Relaxed structures: R-3c Ni3C(01-12) on P41212 SiO2(100)

3 cells of Ni3C(01-12) on 2 of SiO2(100), with [01-1-1] along [010]; the film is strained by +0.5% and −1.0% in the plane and +0.4% along its normal. The learned potential PET-MAD placed the film on the substrate, for up to three pairs of terminations. DFT then relaxed up to 6 Å on each side of the interface, with the rest of the substrate held and the rest of the film rigid, and the same atoms of each slab alone.

The interface (24 C, 72 Ni, 64 O and 32 Si atoms), relaxed in r2SCAN+rVV10:
192
Lattice="4.9536 0 0 0 13.7105 0 0 0 46.08" pbc="T T F"
O 1.137 3.572 7.126
O 1.137 10.427 7.126
O 0.629 6.293 7.606
O 0.629 13.148 7.606
O 3.039 5.474 7.686
O 3.039 12.329 7.686
Si 1.492 4.84 7.889
Si 4.087 6.593 7.931
Si 1.492 11.696 7.889
Si 4.087 13.448 7.931
O 3.666 1.179 8.397
O 3.666 8.034 8.397
O 1.343 4.765 9.546
O 1.343 11.62 9.546
Si 3.437 1.758 9.922
Si 3.437 8.613 9.922
O 1.906 2.177 10.118
O 1.906 9.032 10.118
O 4.392 3.012 10.205
O 4.392 9.867 10.205
Si 0.978 3.47 10.428
Si 0.978 10.325 10.428
O 3.796 0.462 10.83
O 3.796 7.317 10.83
O 1.174 3.877 11.978
O 1.174 10.733 11.978
Si 3.989 0 12.373
Si 3.989 6.855 12.373
O 0.569 6.405 12.583
O 0.569 13.261 12.583
O 3.046 5.591 12.711
O 3.046 12.447 12.711
Si 1.513 5.141 12.921
Si 1.513 11.997 12.921
O 3.651 1.264 13.317
O 3.651 8.119 13.317
O 1.302 4.691 14.455
O 1.302 11.547 14.455
Si 3.441 1.714 14.85
Si 3.441 8.569 14.85
O 1.908 2.164 15.06
O 1.908 9.019 15.06
O 4.385 2.978 15.188
O 4.385 9.833 15.188
Si 0.964 3.428 15.398
Si 0.964 10.283 15.398
O 3.779 0.45 15.794
O 3.779 7.305 15.794
O 1.174 3.877 16.931
O 1.174 10.733 16.931
Si 3.989 0 17.327
Si 3.989 6.855 17.327
O 0.569 6.405 17.537
O 0.569 13.261 17.537
O 3.046 5.591 17.665
O 3.046 12.447 17.665
Si 1.513 5.141 17.875
Si 1.513 11.997 17.875
O 3.651 1.264 18.27
O 3.651 8.119 18.27
O 1.302 4.691 19.408
O 1.302 11.547 19.408
Si 3.441 1.714 19.804
Si 3.441 8.569 19.804
O 1.908 2.164 20.014
O 1.908 9.019 20.014
O 4.385 2.978 20.142
O 4.385 9.833 20.142
Si 0.964 3.428 20.352
Si 0.964 10.283 20.352
O 3.788 0.448 20.73
O 3.756 7.276 20.728
O 1.154 3.918 21.869
O 1.226 10.68 21.904
O 0.769 13.232 22.218
Si 4.155 13.599 22.186
Si 3.888 6.912 22.296
O 3.232 12.307 22.489
O 0.444 6.428 22.595
O 2.921 5.69 22.716
Si 1.665 11.992 22.738
Si 1.406 5.16 22.863
O 3.529 8.276 23.092
O 3.903 1.022 23.299
O 1.145 4.562 24.339
O 1.427 11.817 24.34
O 1.873 1.986 24.576
Si 3.445 8.918 24.567
O 4.402 10.218 24.676
Si 3.389 1.442 24.755
O 1.909 9.341 24.933
O 4.369 2.71 25.185
Si 1.028 3.214 25.236
Si 0.906 10.606 25.341
O 3.826 7.773 25.658
O 3.411 0.224 25.834
Ni 2.345 12.461 26.811
Ni 4.405 3.747 26.941
Ni 2.361 7.875 26.942
Ni 4.869 13.164 26.887
Ni 4.931 8.367 27.067
Ni 1.956 3.736 27.185
Ni 0.647 10.83 27.654
Ni 3.018 1.021 27.939
Ni 0.651 6.165 27.995
Ni 3.076 10.089 28.008
Ni 0.516 1.803 28.068
Ni 3.109 5.596 28.074
C 2.172 11.664 28.403
C 4.631 0.207 28.508
C 4.663 4.669 28.478
C 2.173 7.097 28.541
C 4.689 9.384 28.529
C 2.126 2.527 28.554
Ni 3.734 12.397 29.123
Ni 1.254 13.146 29.103
Ni 3.769 7.842 29.215
Ni 1.3 8.624 29.174
Ni 3.666 3.268 29.259
Ni 1.195 3.986 29.395
Ni 4.368 0.977 30.209
Ni 1.921 1.672 30.238
Ni 4.412 5.549 30.234
Ni 1.931 6.293 30.238
Ni 4.415 10.164 30.209
Ni 1.912 10.896 30.153
Ni 0.103 7.804 31.338
Ni 2.577 8.629 31.335
Ni 0.117 12.384 31.31
Ni 2.59 13.157 31.306
Ni 0.073 3.186 31.401
Ni 2.576 4.051 31.402
C 4.184 0.206 31.893
C 1.712 2.479 31.902
C 4.198 4.786 31.904
C 1.714 7.068 31.903
C 4.192 9.36 31.888
C 1.709 11.62 31.876
Ni 0.834 0.953 32.488
Ni 3.306 1.742 32.489
Ni 0.834 5.523 32.488
Ni 3.306 6.312 32.489
Ni 0.834 10.093 32.488
Ni 3.306 10.882 32.489
Ni 1.486 3.278 33.582
Ni 3.974 3.99 33.581
Ni 1.486 7.849 33.582
Ni 3.974 8.56 33.581
Ni 1.486 12.419 33.582
Ni 3.974 13.13 33.581
Ni 2.139 0.951 34.663
Ni 4.616 1.743 34.663
Ni 2.139 5.521 34.663
Ni 4.616 6.313 34.663
Ni 2.139 10.092 34.663
Ni 4.616 10.884 34.663
C 3.738 0.199 35.251
C 1.261 2.495 35.251
C 3.738 4.769 35.251
C 1.261 7.066 35.251
C 3.738 9.339 35.251
C 1.261 11.636 35.251
Ni 2.865 3.228 35.845
Ni 0.387 4.036 35.848
Ni 2.865 7.798 35.845
Ni 0.387 8.606 35.848
Ni 2.865 12.368 35.845
Ni 0.387 13.176 35.848
Ni 3.497 0.961 36.912
Ni 1.023 1.731 36.911
Ni 3.497 5.532 36.912
Ni 1.023 6.301 36.911
Ni 3.497 10.102 36.912
Ni 1.023 10.872 36.911
Ni 4.166 3.245 38.088
Ni 1.691 4.014 38.087
Ni 4.166 7.815 38.088
Ni 1.691 8.585 38.087
Ni 4.166 12.385 38.088
Ni 1.691 13.155 38.087
C 3.274 0.169 38.662
C 0.796 2.522 38.662
C 3.274 4.739 38.662
C 0.796 7.092 38.662
C 3.274 9.309 38.662
C 0.796 11.662 38.662
Ni 4.909 0.926 38.969
Ni 2.43 1.762 38.971
Ni 4.909 5.496 38.969
Ni 2.43 6.332 38.971
Ni 4.909 10.066 38.969
Ni 2.43 10.902 38.971

The strained slab of R-3c Ni3C(01-12) alone (24 C and 72 Ni atoms), relaxed in r2SCAN+rVV10:
96
Lattice="4.9536 0 0 0 13.7105 0 0 0 25.6" pbc="T T F"
Ni 2.349 3.402 6.818
Ni 4.827 3.846 6.818
Ni 2.349 7.974 6.818
Ni 4.826 8.418 6.818
Ni 2.349 12.544 6.818
Ni 4.826 12.987 6.818
Ni 3.045 0.961 7.785
Ni 0.568 1.719 7.784
Ni 3.044 5.53 7.785
Ni 0.567 6.29 7.785
Ni 3.045 10.101 7.785
Ni 0.568 10.86 7.784
C 4.637 0.188 8.324
C 2.16 2.492 8.325
C 4.638 4.758 8.324
C 2.16 7.062 8.324
C 4.637 9.329 8.324
C 2.16 11.633 8.324
Ni 3.744 3.236 9.008
Ni 1.268 4.015 9.008
Ni 3.744 7.806 9.007
Ni 1.268 8.585 9.008
Ni 3.744 12.376 9.008
Ni 1.268 13.155 9.008
Ni 4.402 0.98 10.037
Ni 1.926 1.701 10.037
Ni 4.402 5.55 10.037
Ni 1.926 6.271 10.037
Ni 4.402 10.121 10.037
Ni 1.926 10.841 10.037
Ni 0.105 3.22 11.154
Ni 2.583 4.031 11.155
Ni 0.105 7.79 11.154
Ni 2.582 8.601 11.155
Ni 0.105 12.36 11.154
Ni 2.583 13.171 11.155
C 4.192 0.203 11.71
C 1.714 2.479 11.711
C 4.192 4.773 11.71
C 1.714 7.049 11.711
C 4.192 9.343 11.71
C 1.714 11.62 11.711
Ni 0.836 0.945 12.303
Ni 3.308 1.734 12.304
Ni 0.836 5.515 12.303
Ni 3.308 6.304 12.304
Ni 0.836 10.085 12.303
Ni 3.308 10.874 12.304
Ni 1.489 3.271 13.396
Ni 3.976 3.982 13.396
Ni 1.489 7.841 13.396
Ni 3.976 8.553 13.396
Ni 1.489 12.411 13.396
Ni 3.976 13.123 13.396
Ni 2.142 0.943 14.478
Ni 4.618 1.735 14.477
Ni 2.142 5.514 14.478
Ni 4.618 6.306 14.477
Ni 2.142 10.084 14.478
Ni 4.618 10.876 14.477
C 3.741 0.191 15.065
C 1.264 2.488 15.066
C 3.741 4.761 15.065
C 1.264 7.058 15.066
C 3.741 9.331 15.065
C 1.264 11.628 15.066
Ni 2.867 3.22 15.66
Ni 0.39 4.028 15.662
Ni 2.867 7.79 15.66
Ni 0.39 8.598 15.662
Ni 2.867 12.36 15.66
Ni 0.39 13.168 15.662
Ni 3.5 0.954 16.727
Ni 1.026 1.724 16.726
Ni 3.5 5.524 16.727
Ni 1.026 6.294 16.726
Ni 3.5 10.094 16.727
Ni 1.026 10.864 16.726
Ni 4.169 3.237 17.902
Ni 1.693 4.007 17.902
Ni 4.169 7.807 17.902
Ni 1.693 8.577 17.902
Ni 4.169 12.377 17.902
Ni 1.693 13.147 17.902
C 3.276 0.161 18.477
C 0.798 2.514 18.477
C 3.276 4.731 18.477
C 0.798 7.084 18.477
C 3.276 9.302 18.477
C 0.798 11.654 18.477
Ni 4.911 0.918 18.784
Ni 2.433 1.754 18.786
Ni 4.911 5.488 18.784
Ni 2.433 6.324 18.786
Ni 4.911 10.058 18.784
Ni 2.433 10.894 18.786

The interface (24 C, 72 Ni, 64 O and 32 Si atoms), relaxed in r2SCAN+rVV10:
192
Lattice="4.9536 0 0 0 13.7105 0 0 0 46.08" pbc="T T F"
O 1.137 3.572 6.956
O 1.137 10.427 6.956
O 0.629 6.293 7.435
O 0.629 13.148 7.435
O 3.039 5.474 7.515
O 3.039 12.329 7.515
Si 1.492 4.84 7.719
Si 1.492 11.696 7.719
Si 4.087 6.593 7.761
Si 4.087 13.448 7.761
O 3.666 1.179 8.227
O 3.666 8.034 8.227
O 1.343 4.765 9.376
O 1.343 11.62 9.376
Si 3.437 1.758 9.752
Si 3.437 8.613 9.752
O 1.906 2.177 9.948
O 1.906 9.032 9.948
O 4.392 3.012 10.035
O 4.392 9.867 10.035
Si 0.978 3.47 10.258
Si 0.978 10.325 10.258
O 3.796 0.462 10.66
O 3.796 7.317 10.66
O 1.174 3.877 11.808
O 1.174 10.733 11.808
Si 3.989 0 12.203
Si 3.989 6.855 12.203
O 0.569 6.405 12.413
O 0.569 13.261 12.413
O 3.046 5.591 12.541
O 3.046 12.447 12.541
Si 1.513 5.141 12.751
Si 1.513 11.997 12.751
O 3.651 1.264 13.147
O 3.651 8.119 13.147
O 1.302 4.691 14.284
O 1.302 11.547 14.284
Si 3.441 1.714 14.68
Si 3.441 8.569 14.68
O 1.908 2.164 14.89
O 1.908 9.019 14.89
O 4.385 2.978 15.018
O 4.385 9.833 15.018
Si 0.964 3.428 15.228
Si 0.964 10.283 15.228
O 3.779 0.45 15.623
O 3.779 7.305 15.623
O 1.174 3.877 16.761
O 1.174 10.733 16.761
Si 3.989 0 17.157
Si 3.989 6.855 17.157
O 0.569 6.405 17.367
O 0.569 13.261 17.367
O 3.046 5.591 17.495
O 3.046 12.447 17.495
Si 1.513 5.141 17.705
Si 1.513 11.997 17.705
O 3.651 1.264 18.1
O 3.651 8.119 18.1
O 1.302 4.691 19.238
O 1.302 11.547 19.238
Si 3.441 1.714 19.634
Si 3.441 8.569 19.634
O 1.908 2.164 19.843
O 1.908 9.019 19.843
O 4.385 2.978 19.972
O 4.385 9.833 19.972
Si 0.964 3.428 20.182
Si 0.964 10.283 20.182
O 3.848 7.304 20.543
O 3.715 0.417 20.563
O 1.233 3.839 21.722
O 1.14 10.774 21.704
Si 4.186 6.769 22.02
Si 3.823 0.068 22.14
O 0.795 6.383 22.157
O 3.267 5.47 22.292
O 0.38 13.282 22.408
Si 1.716 5.119 22.572
O 2.855 12.562 22.582
Si 1.34 12.025 22.706
O 3.461 1.446 22.919
O 3.892 7.953 23.072
O 1.588 4.803 24.154
O 1.017 11.439 24.184
Si 3.615 1.882 24.475
O 1.974 8.978 24.476
O 4.558 3.211 24.575
Si 3.411 8.244 24.577
O 2.113 2.357 25.051
O 4.463 9.406 25.14
Si 1.018 10.113 25.101
Si 1.056 3.65 25.152
O 4.209 0.652 25.282
O 3.265 6.913 25.458
Ni 4.277 5.784 26.747
Ni 1.9 6.515 26.95
Ni 4.298 0.932 27.104
Ni 1.849 1.786 27.105
Ni 4.296 10.168 27.058
Ni 1.737 10.889 27.103
Ni 1.062 4.162 27.371
C 0.185 2.528 27.512
C 2.758 4.92 27.454
C 0.278 7.141 27.539
C 0.16 11.743 27.549
C 2.669 0.231 27.603
C 2.709 9.39 27.612
Ni 3.61 3.425 28.033
Ni 3.52 12.408 28.119
Ni 1.087 13.193 28.128
Ni 3.657 7.922 28.193
Ni 1.138 8.633 28.156
Ni 2.943 1.077 29.241
Ni 0.445 1.79 29.194
Ni 2.932 5.636 29.163
Ni 0.494 6.288 29.171
Ni 0.416 10.91 29.25
Ni 2.946 10.209 29.258
Ni 2.286 3.308 30.245
Ni 4.763 4.094 30.257
Ni 2.289 7.86 30.319
Ni 4.777 8.662 30.342
Ni 2.279 12.446 30.323
Ni 4.754 13.233 30.308
C 3.164 4.823 30.846
C 3.167 0.281 30.902
C 0.696 2.575 30.863
C 0.69 7.093 30.864
C 3.161 9.403 30.91
C 0.683 11.693 30.896
Ni 4.049 6.35 31.446
Ni 1.564 1.031 31.466
Ni 4.057 1.819 31.477
Ni 1.573 5.567 31.464
Ni 1.558 10.149 31.489
Ni 4.036 10.947 31.491
Ni 0.916 3.33 32.555
Ni 3.383 4.042 32.555
Ni 0.916 7.9 32.555
Ni 3.383 8.612 32.555
Ni 0.916 12.47 32.555
Ni 3.383 13.182 32.555
Ni 0.246 1.007 33.649
Ni 0.246 5.577 33.649
Ni 0.246 10.147 33.649
Ni 2.727 1.799 33.651
Ni 2.727 6.369 33.651
Ni 2.727 10.94 33.651
C 3.601 0.259 34.237
C 1.123 2.544 34.239
C 3.601 4.829 34.237
C 1.123 7.114 34.239
C 3.601 9.399 34.237
C 1.123 11.684 34.239
Ni 4.472 3.281 34.802
Ni 1.995 4.093 34.801
Ni 4.472 7.852 34.802
Ni 1.995 8.663 34.801
Ni 4.472 12.422 34.802
Ni 1.995 13.233 34.801
Ni 3.829 1.033 35.91
Ni 1.351 1.767 35.908
Ni 3.829 5.603 35.91
Ni 1.351 6.338 35.908
Ni 3.829 10.173 35.91
Ni 1.351 10.908 35.908
Ni 3.162 3.277 36.949
Ni 3.162 7.847 36.949
Ni 3.162 12.417 36.949
Ni 0.686 4.091 36.95
Ni 0.686 8.661 36.95
Ni 0.686 13.231 36.95
C 4.045 0.243 37.624
C 1.569 2.554 37.623
C 4.045 4.813 37.624
C 1.569 7.125 37.623
C 4.045 9.383 37.624
C 1.569 11.695 37.623
Ni 2.444 1.003 38.16
Ni 4.921 1.794 38.156
Ni 2.444 5.574 38.16
Ni 4.921 6.364 38.156
Ni 2.444 10.144 38.16
Ni 4.921 10.934 38.156
Ni 1.784 3.449 39.141
Ni 4.259 3.916 39.141
Ni 1.784 8.019 39.141
Ni 4.259 8.486 39.141
Ni 1.784 12.589 39.141
Ni 4.259 13.056 39.141

The strained slab of R-3c Ni3C(01-12) alone (24 C and 72 Ni atoms), relaxed in r2SCAN+rVV10:
96
Lattice="4.9536 0 0 0 13.7105 0 0 0 25.6" pbc="T T F"
Ni 4.321 0.966 6.823
Ni 1.844 1.807 6.823
Ni 4.321 5.536 6.823
Ni 1.844 6.377 6.823
Ni 4.321 10.106 6.823
Ni 1.844 10.947 6.823
C 2.678 0.217 7.117
C 0.201 2.555 7.116
C 2.678 4.787 7.116
C 0.201 7.125 7.116
C 2.678 9.357 7.116
C 0.201 11.696 7.116
Ni 3.57 3.284 7.674
Ni 1.093 4.059 7.673
Ni 3.57 7.854 7.673
Ni 1.093 8.629 7.673
Ni 3.57 12.424 7.674
Ni 1.093 13.199 7.674
Ni 2.919 0.998 8.876
Ni 0.442 1.776 8.876
Ni 2.919 5.568 8.876
Ni 0.442 6.346 8.876
Ni 2.919 10.138 8.876
Ni 0.442 10.916 8.876
Ni 2.293 3.271 9.923
Ni 4.77 4.073 9.925
Ni 2.293 7.842 9.923
Ni 4.77 8.643 9.925
Ni 2.293 12.411 9.924
Ni 4.77 13.213 9.925
C 3.168 0.239 10.531
C 0.691 2.535 10.532
C 3.168 4.809 10.531
C 0.691 7.105 10.532
C 3.168 9.379 10.531
C 0.691 11.676 10.532
Ni 1.573 0.996 11.132
Ni 4.05 1.778 11.132
Ni 1.573 5.566 11.132
Ni 4.05 6.348 11.132
Ni 1.573 10.136 11.132
Ni 4.05 10.919 11.132
Ni 0.921 3.315 12.203
Ni 3.387 4.027 12.202
Ni 0.921 7.885 12.203
Ni 3.387 8.597 12.202
Ni 0.921 12.455 12.203
Ni 3.387 13.167 12.202
Ni 0.25 0.992 13.297
Ni 2.731 1.784 13.298
Ni 0.25 5.562 13.297
Ni 2.731 6.354 13.298
Ni 0.25 10.132 13.297
Ni 2.731 10.924 13.298
C 3.605 0.244 13.884
C 1.127 2.529 13.886
C 3.605 4.814 13.884
C 1.127 7.099 13.886
C 3.605 9.384 13.884
C 1.127 11.669 13.886
Ni 4.476 3.266 14.449
Ni 1.999 4.077 14.449
Ni 4.476 7.836 14.449
Ni 1.999 8.647 14.449
Ni 4.476 12.407 14.449
Ni 1.999 13.218 14.449
Ni 3.833 1.017 15.557
Ni 1.355 1.752 15.555
Ni 3.833 5.588 15.557
Ni 1.355 6.322 15.555
Ni 3.833 10.158 15.557
Ni 1.355 10.892 15.555
Ni 3.166 3.262 16.596
Ni 0.69 4.076 16.597
Ni 3.166 7.832 16.596
Ni 0.69 8.646 16.597
Ni 3.166 12.402 16.596
Ni 0.69 13.216 16.597
C 4.05 0.227 17.271
C 1.573 2.539 17.27
C 4.05 4.798 17.271
C 1.573 7.109 17.27
C 4.05 9.368 17.271
C 1.573 11.68 17.27
Ni 2.449 0.988 17.807
Ni 4.925 1.779 17.804
Ni 2.449 5.558 17.807
Ni 4.925 6.349 17.804
Ni 2.449 10.129 17.807
Ni 4.925 10.919 17.804
Ni 1.788 3.434 18.788
Ni 4.263 3.901 18.788
Ni 1.788 8.004 18.788
Ni 4.263 8.471 18.788
Ni 1.788 12.574 18.788
Ni 4.263 13.041 18.788

The interface (24 C, 72 Ni, 64 O and 32 Si atoms), relaxed in r2SCAN+rVV10:
192
Lattice="4.9536 0 0 0 13.7105 0 0 0 48" pbc="T T F"
O 3.676 0.324 7.375
O 3.676 7.179 7.375
Si 3.956 0.175 8.852
Si 3.956 7.031 8.852
O 0.573 6.581 9.322
O 0.573 13.436 9.322
O 3.128 5.717 9.635
O 3.128 12.572 9.635
O 3.649 1.395 9.922
Si 1.604 5.606 9.927
O 3.649 8.251 9.922
Si 1.604 12.461 9.927
O 1.16 4.533 10.975
O 1.16 11.389 10.975
Si 3.381 1.703 11.46
Si 3.381 8.559 11.46
O 1.815 2.079 11.695
O 1.815 8.934 11.695
O 4.274 2.967 11.94
O 4.274 9.822 11.94
Si 0.876 3.332 12.051
Si 0.876 10.187 12.051
O 3.744 0.414 12.374
O 3.744 7.269 12.374
O 1.174 3.877 13.525
O 1.174 10.733 13.525
Si 3.989 0 13.921
Si 3.989 6.855 13.921
O 0.569 6.405 14.131
O 0.569 13.261 14.131
O 3.046 5.591 14.259
O 3.046 12.447 14.259
Si 1.513 5.141 14.469
Si 1.513 11.997 14.469
O 3.651 1.264 14.864
O 3.651 8.119 14.864
O 1.302 4.691 16.002
O 1.302 11.547 16.002
Si 3.441 1.714 16.397
Si 3.441 8.569 16.397
O 1.908 2.164 16.607
O 1.908 9.019 16.607
O 4.385 2.978 16.735
O 4.385 9.833 16.735
Si 0.964 3.428 16.946
Si 0.964 10.283 16.946
O 3.779 0.45 17.341
O 3.779 7.305 17.341
O 1.174 3.877 18.479
O 1.174 10.733 18.479
Si 3.989 0 18.874
Si 3.989 6.855 18.874
O 0.569 6.405 19.084
O 0.569 13.261 19.084
O 3.046 5.591 19.212
O 3.046 12.447 19.212
Si 1.513 5.141 19.422
Si 1.513 11.997 19.422
O 3.651 1.264 19.818
O 3.651 8.119 19.818
O 1.302 4.691 20.956
O 1.302 11.547 20.956
Si 3.441 1.714 21.351
Si 3.441 8.569 21.351
O 1.908 2.164 21.561
O 1.908 9.019 21.561
O 4.385 2.978 21.689
O 4.385 9.833 21.689
Si 0.964 3.428 21.899
Si 0.964 10.283 21.899
O 3.781 7.377 22.358
O 3.841 0.607 22.465
O 1.239 3.871 23.413
O 1.139 10.673 23.436
O 0.803 6.469 23.725
Si 4.169 6.788 23.805
O 3.172 12.268 23.827
Si 4.071 13.609 23.909
O 3.271 5.447 23.955
O 0.684 13.207 24.056
Si 1.701 5.211 24.187
Si 1.665 11.939 24.27
O 3.827 7.718 25.059
O 3.602 0.674 25.253
O 4.223 3.147 25.528
O 1.339 4.915 25.737
O 1.703 11.435 25.802
O 1.746 2.298 26.002
Si 0.689 3.517 26.207
Si 3.331 1.948 26.255
O 4.644 9.745 26.32
Si 3.8 8.33 26.589
O 2.187 8.877 26.685
Si 1.198 10.176 26.67
O 0.363 3.669 27.796
O 1.167 10.827 28.166
Ni 4.221 2.254 28.457
Ni 4.255 7.19 28.532
Ni 1.813 7.728 28.536
Ni 2.049 12.444 28.625
Ni 1.966 3.065 28.699
Ni 4.384 11.621 28.724
Ni 0.003 4.693 29.57
Ni 4.949 0.051 29.694
Ni 2.502 0.869 29.659
Ni 2.444 5.529 29.688
Ni 2.445 10.109 29.726
Ni 4.883 9.182 29.774
C 4.087 6.219 30.122
C 4.087 1.606 30.2
C 1.634 3.947 30.227
C 1.599 8.475 30.157
C 4.102 10.777 30.282
C 1.602 13.053 30.255
Ni 0.692 2.404 30.824
Ni 3.211 3.148 30.83
Ni 0.712 6.945 30.797
Ni 3.163 7.715 30.82
Ni 3.193 12.298 30.915
Ni 0.71 11.572 30.994
Ni 1.38 0.164 31.928
Ni 3.863 0.849 31.915
Ni 1.37 4.712 31.906
Ni 3.868 5.423 31.856
Ni 1.369 9.249 31.896
Ni 3.815 9.967 31.934
Ni 2.038 2.388 33.002
Ni 4.513 3.181 33.005
Ni 2.037 6.942 33.002
Ni 4.512 7.736 32.997
Ni 2.03 11.508 33.062
Ni 4.496 12.339 33.062
C 3.638 1.641 33.584
C 1.162 3.928 33.583
C 3.64 6.192 33.557
C 1.16 8.488 33.576
C 3.643 10.767 33.595
C 1.164 13.07 33.589
Ni 2.763 0.097 34.172
Ni 0.281 0.886 34.173
Ni 2.763 4.667 34.172
Ni 0.281 5.457 34.173
Ni 2.763 9.237 34.172
Ni 0.281 10.027 34.173
Ni 3.415 2.423 35.266
Ni 0.949 3.134 35.266
Ni 3.415 6.993 35.266
Ni 0.949 7.705 35.266
Ni 3.415 11.563 35.266
Ni 0.949 12.275 35.266
Ni 4.068 0.096 36.347
Ni 1.591 0.888 36.347
Ni 4.068 4.666 36.347
Ni 1.591 5.458 36.347
Ni 4.068 9.236 36.347
Ni 1.591 10.028 36.347
C 3.19 1.64 36.935
C 0.714 3.913 36.935
C 3.19 6.21 36.935
C 0.714 8.483 36.935
C 3.19 10.78 36.935
C 0.714 13.054 36.935
Ni 4.794 2.372 37.529
Ni 2.316 3.18 37.532
Ni 4.794 6.942 37.529
Ni 2.316 7.75 37.532
Ni 4.794 11.512 37.529
Ni 2.316 12.321 37.532
Ni 0.473 0.106 38.596
Ni 2.952 0.876 38.595
Ni 0.473 4.676 38.596
Ni 2.952 5.446 38.595
Ni 0.473 9.246 38.596
Ni 2.952 10.016 38.595
Ni 1.142 2.389 39.772
Ni 3.62 3.159 39.771
Ni 1.142 6.959 39.772
Ni 3.62 7.729 39.771
Ni 1.142 11.529 39.772
Ni 3.62 12.299 39.771
C 2.725 1.666 40.346
C 0.249 3.884 40.346
C 2.725 6.236 40.346
C 0.249 8.454 40.346
C 2.725 10.806 40.346
C 0.249 13.024 40.346
Ni 1.884 0.07 40.653
Ni 4.359 0.906 40.655
Ni 1.884 4.64 40.653
Ni 4.359 5.476 40.655
Ni 1.884 9.21 40.653
Ni 4.359 10.047 40.655
